Relaxed surfaces of CaCu2Ga8 (I4/mmm)

Miller indices refer to the conventional cell with roughly a = 4.2 Å, c = 22.1 Å. A slab's termination, or an adsorbate's site, needn't be the most stable one. Unless it was free, the lattice is the bulk crystal's, which may come from another functional.

A (105) slab (4 Ca, 8 Cu and 32 Ga atoms), relaxed in r2SCAN:
44
Lattice="4.1828 0 0 -2.0914 15.1656 0 0 0 26.4051" pbc="T T F"
Ga 0 14.372 7.653
Ga 2.093 1.803 7.804
Ga 0.001 5.29 8.217
Ga 2.093 8.768 8.284
Cu 0.002 2.862 8.594
Ca 2.091 12.288 8.571
Ga 0 0.384 8.891
Cu 2.092 6.418 8.889
Ga 0.002 9.981 9.013
Ga 2.094 3.934 9.462
Ga 0.001 7.51 9.802
Ga -0.001 14.33 10.399
Ga -0.002 11.714 10.833
Ga 0.003 2.533 11.034
Ga 2.092 5.989 11.327
Cu -0.002 0.075 11.508
Ca 2.09 9.435 11.695
Ga 2.09 12.799 11.946
Cu 2.095 3.563 12.008
Ga 2.088 1.077 12.423
Ga 0.001 7.068 12.371
Ga 0.004 4.531 12.966
Ga -0.004 11.38 13.439
Ga -0.001 8.842 14.034
Ga 2.094 14.834 13.982
Cu 2.088 12.347 14.397
Ga 2.093 3.111 14.459
Ca 2.093 6.476 14.71
Cu 2.094 0.67 14.897
Ga 2.091 9.921 15.078
Ga -0.003 13.378 15.371
Ga 0.002 4.196 15.573
Ga 0.001 1.58 16.006
Ga -0.001 8.4 16.603
Ga 2.089 11.976 16.943
Ga -0.002 5.929 17.392
Ga 2.091 0.361 17.514
Cu 2.091 9.492 17.516
Ca 2.092 3.623 17.834
Cu -0.002 13.049 17.811
Ga 2.089 7.142 18.122
Ga -0.001 10.62 18.188
Ga 2.09 14.108 18.601
Ga 0 1.538 18.752

A (101) slab (6 Ca, 12 Cu and 48 Ga atoms), relaxed in r2SCAN with the first 24 atoms held:
66
Lattice="4.1828 0 0 0 22.3625 0 0 0 27.347" pbc="T T F"
Ca 2.091 10.399 11.619
Ca 0 21.58 11.619
Ga 2.091 1.898 12.129
Ga 0 13.079 12.129
Cu 0 3.262 12.389
Cu 2.091 14.443 12.389
Ga 2.091 4.613 12.646
Ga 0 15.794 12.646
Ga 2.091 7.328 13.163
Ga 0 18.509 13.163
Ga 0 8.807 13.445
Ga 2.091 19.988 13.445
Ga 2.091 0.027 13.902
Ga 0 11.208 13.902
Ga 0 1.506 14.184
Ga 2.091 12.688 14.184
Ga 0 4.221 14.701
Ga 2.091 15.403 14.701
Cu 2.091 5.572 14.958
Cu 0 16.753 14.958
Ga 0 6.937 15.218
Ga 2.091 18.118 15.218
Ca 2.091 9.616 15.728
Ca 0 20.798 15.728
Ca 0 0.406 7.637
Ga 2.091 2.727 7.803
Ga 0 14.106 8.29
Cu 0 3.945 8.357
Cu 2.091 15.338 8.475
Ga 2.091 5.329 8.642
Ga 0 16.755 8.569
Ga 2.091 7.946 8.854
Ga 0 19.307 8.856
Ga 2.091 20.728 8.96
Ga 0 9.398 9.062
Ga 0 11.854 9.638
Ga 2.091 0.757 9.804
Ga 2.091 13.372 10.028
Ga 0 2.25 10.109
Ga 0 5.046 10.573
Ga 2.091 16.293 10.681
Cu 2.091 6.396 10.913
Cu 0 17.66 10.907
Ga 2.091 19.043 10.981
Ga 0 7.769 11.067
Ga 2.091 1.065 16.28
Cu 0 2.438 16.434
Ga 0 12.154 16.366
Cu 2.091 13.537 16.44
Ga 0 14.903 16.666
Ga 2.091 3.788 16.774
Ga 2.091 6.584 17.238
Ga 0 17.825 17.319
Ga 0 8.077 17.543
Ga 2.091 19.342 17.709
Ga 2.091 21.798 18.285
Ga 0 10.468 18.387
Ga 0 0.888 18.493
Ga 2.091 11.889 18.491
Ga 0 3.505 18.705
Ga 2.091 14.442 18.778
Cu 0 15.859 18.872
Cu 2.091 4.889 18.99
Ga 2.091 17.091 19.057
Ga 0 6.107 19.544
Ca 2.091 8.428 19.71

A (103) slab (6 Ca, 12 Cu and 48 Ga atoms), relaxed in r2SCAN with the first 24 atoms held:
66
Lattice="4.1828 0 0 0 25.2992 0 0 0 25.9161" pbc="T T F"
Ca 2.091 10.575 11.142
Ca 0 23.224 11.142
Ga 2.091 7.169 11.605
Ga 0 19.818 11.605
Ga 0 3.731 12.05
Ga 2.091 16.381 12.05
Ga 0 8.476 12.352
Ga 2.091 21.126 12.352
Ga 2.091 0.294 12.495
Ga 0 12.944 12.495
Cu 2.091 4.925 12.732
Cu 0 17.575 12.732
Cu 0 1.5 13.184
Cu 2.091 14.15 13.184
Ga 0 6.131 13.421
Ga 2.091 18.781 13.421
Ga 0 10.599 13.564
Ga 2.091 23.248 13.564
Ga 2.091 2.694 13.866
Ga 0 15.344 13.866
Ga 2.091 11.906 14.311
Ga 0 24.556 14.311
Ca 2.091 8.5 14.774
Ca 0 21.15 14.774
Ca 0 0.276 7.774
Ga 0 21.964 8.006
Ga 2.091 9.201 8.072
Ga 2.091 23.326 8.383
Ga 0 10.559 8.459
Ga 2.091 2.422 8.682
Ga 0 5.788 8.709
Ga 2.091 18.536 8.74
Ga 0 15.086 8.906
Cu 2.091 7.006 9.136
Cu 0 19.794 9.101
Cu 0 3.478 9.483
Cu 2.091 16.229 9.565
Ga 2.091 21.053 9.727
Ga 0 8.291 9.756
Ga 0 12.667 9.774
Ga 2.091 25.296 9.939
Ga 2.091 4.681 10.211
Ga 0 17.484 10.175
Ga 2.091 13.954 10.602
Ga 0 1.335 10.689
Ga 2.091 5.09 15.227
Ga 0 17.77 15.314
Ga 0 1.744 15.705
Ga 2.091 14.241 15.741
Ga 0 6.428 15.978
Ga 2.091 19.058 16.142
Ga 0 10.672 16.189
Ga 2.091 23.434 16.16
Cu 2.091 2.947 16.433
Cu 0 15.496 16.351
Cu 2.091 11.931 16.815
Cu 0 24.718 16.78
Ga 2.091 16.639 17.01
Ga 2.091 0.637 17.207
Ga 0 4.003 17.234
Ga 0 13.189 17.176
Ga 0 8.399 17.533
Ga 2.091 21.166 17.457
Ga 0 22.524 17.844
Ga 2.091 9.761 17.91
Ca 2.091 6.15 18.143

A (100) slab (6 Ca, 12 Cu and 48 Ga atoms), relaxed in r2SCAN:
66
Lattice="4.1828 0 0 0 21.9678 0 0 0 25.477" pbc="T T F"
Ga 0 8.293 7.201
Ga 0 13.675 7.201
Ga 2.091 1.278 7.281
Ga 2.091 20.689 7.281
Ga 0 2.827 7.37
Ga 0 19.141 7.37
Cu 2.091 6.886 7.52
Ca 2.091 10.984 7.472
Cu 2.091 15.081 7.52
Ga 0 5.465 7.594
Ga 0 16.503 7.594
Ga 2.091 2.639 9.519
Ga 2.091 5.431 9.549
Ga 2.091 8.267 9.509
Ga 0 9.742 9.511
Ga 0 12.226 9.511
Ga 2.091 13.701 9.509
Ga 2.091 16.537 9.549
Ga 2.091 19.329 9.519
Ca 0 0 9.561
Cu 0 4.029 9.672
Cu 0 17.939 9.672
Cu 2.091 6.886 11.615
Ca 2.091 10.984 11.65
Cu 2.091 15.082 11.615
Ga 2.091 1.218 11.693
Ga 0 5.478 11.721
Ga 0 8.288 11.665
Ga 0 13.68 11.665
Ga 0 16.49 11.721
Ga 2.091 20.75 11.693
Ga 0 2.723 11.762
Ga 0 19.245 11.762
Ga 2.091 8.261 13.715
Ga 2.091 13.707 13.715
Ca 0 0 13.827
Ga 2.091 2.696 13.812
Ga 2.091 5.506 13.756
Ga 0 9.766 13.784
Ga 0 12.202 13.784
Ga 2.091 16.462 13.756
Ga 2.091 19.272 13.812
Cu 0 4.098 13.862
Cu 0 17.869 13.862
Cu 2.091 6.955 15.805
Cu 2.091 15.013 15.805
Ga 0 5.553 15.928
Ca 2.091 10.984 15.917
Ga 0 16.415 15.928
Ga 2.091 1.242 15.967
Ga 0 2.717 15.968
Ga 0 8.345 15.958
Ga 0 13.623 15.958
Ga 0 19.251 15.968
Ga 2.091 20.726 15.967
Ga 2.091 5.519 17.884
Ga 2.091 16.449 17.884
Ca 0 0 18.005
Cu 0 4.098 17.957
Cu 0 17.87 17.957
Ga 2.091 8.157 18.107
Ga 2.091 13.811 18.107
Ga 0 9.706 18.196
Ga 0 12.262 18.196
Ga 2.091 2.691 18.276
Ga 2.091 19.277 18.276

A (116) slab (5 Ca, 10 Cu and 40 Ga atoms), relaxed in r2SCAN:
55
Lattice="5.9154 0 0 0 14.1201 0 0 0 25.759" pbc="T T F"
Ga 0 7.242 7.482
Ga 1.604 5.255 7.569
Ga 4.311 5.255 7.569
Cu 0 3.381 8.043
Ca 2.958 8.45 8.221
Ga 1.544 1.357 8.368
Ga 4.371 1.357 8.368
Ga 0 9.546 8.579
Ga 1.615 11.629 8.662
Ga 4.301 11.629 8.662
Cu 0 13.528 8.698
Ga 2.958 5.718 9.815
Ga 1.488 3.613 10.007
Ga 4.427 3.613 10.007
Cu 2.958 1.648 10.444
Ca 0 6.713 10.64
Ga 1.495 13.731 10.661
Ga 4.42 13.731 10.661
Ga 1.4 9.777 10.926
Ga 4.515 9.777 10.926
Cu 2.958 11.713 10.897
Ga 2.958 7.696 11.263
Ga 0 3.87 12.11
Ga 1.46 1.756 12.396
Ga 4.455 1.756 12.396
Cu 0 13.894 12.714
Ca 2.958 4.827 12.879
Ga 1.455 11.887 12.879
Ga 4.461 11.887 12.879
Cu 0 9.88 13.045
Ga 1.46 7.898 13.363
Ga 4.455 7.898 13.363
Ga 0 5.784 13.649
Ga 2.958 1.958 14.496
Ga 1.4 13.997 14.833
Ga 4.515 13.997 14.833
Cu 2.958 12.061 14.862
Ca 0 2.941 15.119
Ga 1.495 10.043 15.098
Ga 4.42 10.043 15.098
Cu 2.958 8.006 15.315
Ga 1.488 6.041 15.752
Ga 4.427 6.041 15.752
Ga 2.958 3.936 15.944
Cu 0 10.246 17.061
Ga 1.615 12.145 17.097
Ga 4.301 12.145 17.097
Ga 0 0.108 17.18
Ga 1.544 8.297 17.391
Ga 4.371 8.297 17.391
Ca 2.958 1.204 17.538
Cu 0 6.273 17.716
Ga 1.604 4.399 18.19
Ga 4.311 4.399 18.19
Ga 0 2.412 18.277

A (102) slab (6 Ca, 12 Cu and 48 Ga atoms), relaxed in r2SCAN:
66
Lattice="4.1828 0 0 0 23.5067 0 0 0 26.7596" pbc="T T F"
Ga 0 18.671 7.575
Ga 2.091 20.084 7.716
Ga 2.091 1.384 7.783
Cu 0 2.537 8.232
Ga 2.091 3.887 8.656
Ca 2.091 9.818 8.728
Ga 2.091 22.405 8.653
Ga 2.091 15.402 8.753
Cu 0 16.68 8.985
Ga 0 0.308 9.328
Ga 2.091 6.316 9.334
Ga 0 12.05 9.258
Ga 2.091 18.063 9.387
Ga 0 7.661 9.729
Cu 2.091 13.225 9.87
Ga 0 14.542 10.43
Ca 0 20.589 10.359
Ga 0 3.079 10.576
Ga 0 9.852 10.935
Cu 2.091 4.36 11.15
Ga 2.091 23.118 11.283
Ga 0 5.662 11.415
Ga 2.091 11.303 11.432
Ga 0 17.187 11.4
Cu 0 0.934 11.829
Ga 2.091 18.642 11.915
Ga 2.091 13.901 12.328
Ga 2.091 2.191 12.431
Ca 2.091 7.972 12.425
Ga 2.091 20.936 12.775
Cu 0 15.178 12.911
Ga 0 22.354 13.173
Ga 2.091 16.507 13.341
Ga 0 10.566 13.419
Ga 2.091 4.719 13.587
Cu 2.091 11.895 13.848
Ga 0 6.137 13.984
Ga 0 1.375 14.329
Ca 0 19.101 14.334
Ga 0 13.172 14.432
Ga 0 8.431 14.845
Cu 2.091 2.632 14.931
Ga 0 15.769 15.328
Ga 2.091 21.411 15.345
Ga 2.091 9.886 15.359
Ga 0 3.955 15.476
Cu 0 22.713 15.61
Ga 2.091 17.221 15.825
Ga 2.091 0.487 16.184
Ga 2.091 12.531 16.33
Ca 2.091 6.483 16.4
Cu 0 13.848 16.89
Ga 2.091 19.412 17.031
Ga 2.091 3.258 17.431
Ga 0 9.009 17.373
Ga 0 20.756 17.425
Ga 2.091 15.023 17.501
Cu 2.091 10.393 17.774
Ga 0 11.671 18.007
Ca 0 17.255 18.032
Ga 0 4.668 18.106
Ga 0 23.186 18.104
Cu 2.091 1.029 18.528
Ga 0 2.182 18.977
Ga 0 6.988 19.043
Ga 2.091 8.402 19.185

A (114) slab (10 Ca, 20 Cu and 80 Ga atoms), relaxed in r2SCAN:
110
Lattice="11.8308 0 0 2.9577 12.4755 0 0 0 28.0404" pbc="T T F"
Ga 2.869 9.764 8.064
Ga 8.785 9.764 8.064
Ga 5.587 5.721 8.373
Ga 11.503 5.721 8.373
Cu 5.918 3.342 8.567
Cu 11.833 3.342 8.567
Ga 4.252 1.569 8.748
Ga 10.168 1.569 8.748
Ga 1.653 1.574 8.752
Ga 7.568 1.574 8.752
Ga 7.312 7.832 8.762
Ga 13.228 7.832 8.762
Ga 4.502 8.031 8.771
Ga 10.418 8.031 8.771
Ca 5.893 10.997 8.816
Ca 11.808 10.997 8.816
Ga 2.94 12.067 9.006
Ga 8.855 12.067 9.006
Cu 3.086 6.111 9.497
Cu 9.001 6.111 9.497
Ga 4.268 4.006 10.203
Ga 10.184 4.006 10.203
Ga 1.658 4.093 10.152
Ga 7.573 4.093 10.152
Ga 5.941 8.624 10.867
Ga 11.856 8.624 10.867
Cu 2.947 2.058 10.966
Cu 8.862 2.058 10.966
Ga 1.353 0.232 11.27
Ga 4.552 0.234 11.268
Ga 7.268 0.232 11.27
Ga 10.468 0.234 11.268
Ga 7.424 6.581 11.397
Ga 13.339 6.581 11.397
Ga 4.489 6.615 11.484
Ga 10.405 6.615 11.484
Ca 2.966 9.699 11.464
Ca 8.882 9.699 11.464
Cu 5.931 4.642 11.975
Cu 11.846 4.642 11.975
Ga 5.921 10.812 11.971
Ga 11.837 10.812 11.971
Ga 1.435 2.719 12.754
Ga 4.481 2.717 12.752
Ga 7.351 2.719 12.754
Ga 10.397 2.717 12.752
Cu 5.913 0.767 13.348
Cu 11.828 0.767 13.348
Ga 2.944 7.18 13.463
Ga 8.86 7.18 13.463
Ga 1.46 5.154 13.997
Ga 4.463 5.153 13.987
Ga 7.375 5.154 13.997
Ga 10.379 5.153 13.987
Ca 5.915 8.268 14.02
Ca 11.831 8.268 14.02
Ga 4.456 11.382 14.043
Ga 10.371 11.382 14.043
Ga 7.368 11.383 14.054
Ga 13.283 11.383 14.054
Ga 2.971 9.356 14.578
Ga 8.887 9.356 14.578
Cu 2.961 3.294 14.693
Cu 8.876 3.294 14.693
Ga 1.522 1.342 15.286
Ga 4.392 1.344 15.288
Ga 7.438 1.342 15.286
Ga 10.307 1.344 15.288
Ga 5.909 5.724 16.069
Ga 11.825 5.724 16.069
Cu 5.9 11.895 16.066
Cu 11.815 11.895 16.066
Ca 2.949 6.838 16.577
Ca 8.864 6.838 16.577
Ga 7.341 9.922 16.556
Ga 13.257 9.922 16.556
Ga 4.407 9.955 16.643
Ga 10.322 9.955 16.643
Ga 1.605 3.829 16.771
Ga 4.321 3.827 16.772
Ga 7.521 3.829 16.771
Ga 10.236 3.827 16.772
Cu 5.927 2.003 17.075
Cu 11.842 2.003 17.075
Ga 5.89 7.912 17.173
Ga 11.805 7.912 17.173
Ga 4.605 0.055 17.837
Ga 10.52 0.055 17.837
Ga 4.258 12.443 17.888
Ga 10.173 12.443 17.888
Cu 2.829 10.425 18.543
Cu 8.745 10.425 18.543
Ga 2.976 4.47 19.034
Ga 8.891 4.47 19.034
Ca 5.938 5.54 19.224
Ca 11.853 5.54 19.224
Ga 1.305 2.487 19.289
Ga 4.621 2.492 19.292
Ga 7.22 2.487 19.289
Ga 10.536 2.492 19.292
Ga 7.329 8.505 19.269
Ga 13.244 8.505 19.269
Ga 4.518 8.704 19.278
Ga 10.434 8.704 19.278
Cu 2.955 0.719 19.473
Cu 8.871 0.719 19.473
Ga 6.244 10.815 19.668
Ga 12.159 10.815 19.668
Ga 3.046 6.773 19.977
Ga 8.961 6.773 19.977

A (112) slab (8 Ca, 16 Cu and 64 Ga atoms), relaxed in r2SCAN:
88
Lattice="5.9154 0 0 0 22.7503 0 0 0 27.1589" pbc="T T F"
Cu 0 3.723 8.25
Ga 1.707 2.111 8.596
Ga 4.208 2.111 8.596
Ga 1.697 13.352 8.571
Ga 4.218 13.352 8.571
Ga 0 20.576 8.696
Ga 0 9.164 8.904
Ga 0 0.286 9.234
Ga 0 11.609 9.186
Ca 2.958 10.459 9.287
Ga 1.268 15.729 9.293
Ga 4.648 15.729 9.293
Ca 2.958 21.908 9.266
Ga 1.667 4.907 9.483
Ga 4.248 4.907 9.483
Ga 1.618 7.536 9.871
Ga 4.297 7.536 9.871
Ga 1.543 19.013 9.903
Ga 4.372 19.013 9.903
Cu 2.958 17.045 10.445
Cu 2.958 3.133 10.666
Cu 2.958 14.469 10.665
Cu 0 17.231 10.852
Cu 0 5.943 10.988
Ga 1.356 1.419 11.336
Ga 4.56 1.419 11.336
Ga 1.352 12.748 11.34
Ga 4.563 12.748 11.34
Ga 2.958 8.653 11.85
Ga 2.958 20.083 11.837
Ca 0 21.256 12.142
Ga 1.377 4.173 12.208
Ga 4.538 4.173 12.208
Ca 0 9.852 12.175
Ga 1.362 15.514 12.234
Ga 4.554 15.514 12.234
Ga 2.958 11.064 12.421
Ga 2.958 22.469 12.412
Ga 1.415 18.232 12.745
Ga 4.5 18.232 12.745
Ga 1.446 6.833 12.834
Ga 4.469 6.833 12.834
Cu 0 2.372 13.259
Cu 0 13.68 13.292
Cu 2.958 5.157 13.899
Cu 2.958 16.601 13.867
Ga 1.512 0.697 14.325
Ga 4.404 0.697 14.325
Ga 1.542 12.048 14.414
Ga 4.373 12.048 14.414
Ga 0 7.811 14.747
Ga 0 19.216 14.738
Ga 1.596 14.766 14.925
Ga 4.319 14.766 14.925
Ga 1.581 3.357 14.951
Ga 4.335 3.357 14.951
Ca 2.958 9.024 15.017
Ca 2.958 20.429 14.984
Ga 0 10.197 15.322
Ga 0 21.627 15.309
Ga 1.602 6.111 15.823
Ga 4.313 6.111 15.823
Ga 1.606 17.532 15.819
Ga 4.31 17.532 15.819
Cu 2.958 1.587 16.171
Cu 2.958 13.049 16.307
Cu 0 4.397 16.493
Cu 0 15.811 16.494
Cu 0 13.235 16.714
Ga 1.414 11.267 17.256
Ga 4.501 11.267 17.256
Ga 1.339 22.744 17.288
Ga 4.576 22.744 17.288
Ga 1.291 2.623 17.676
Ga 4.625 2.623 17.676
Ga 2.958 7.244 17.925
Ca 0 8.372 17.893
Ga 1.69 14.551 17.866
Ga 4.225 14.551 17.866
Ca 0 19.821 17.872
Ga 2.958 18.671 17.973
Ga 2.958 21.116 18.254
Ga 2.958 9.704 18.463
Ga 1.251 5.419 18.563
Ga 4.665 5.419 18.563
Ga 1.26 16.928 18.588
Ga 4.655 16.928 18.588
Cu 2.958 3.807 18.909
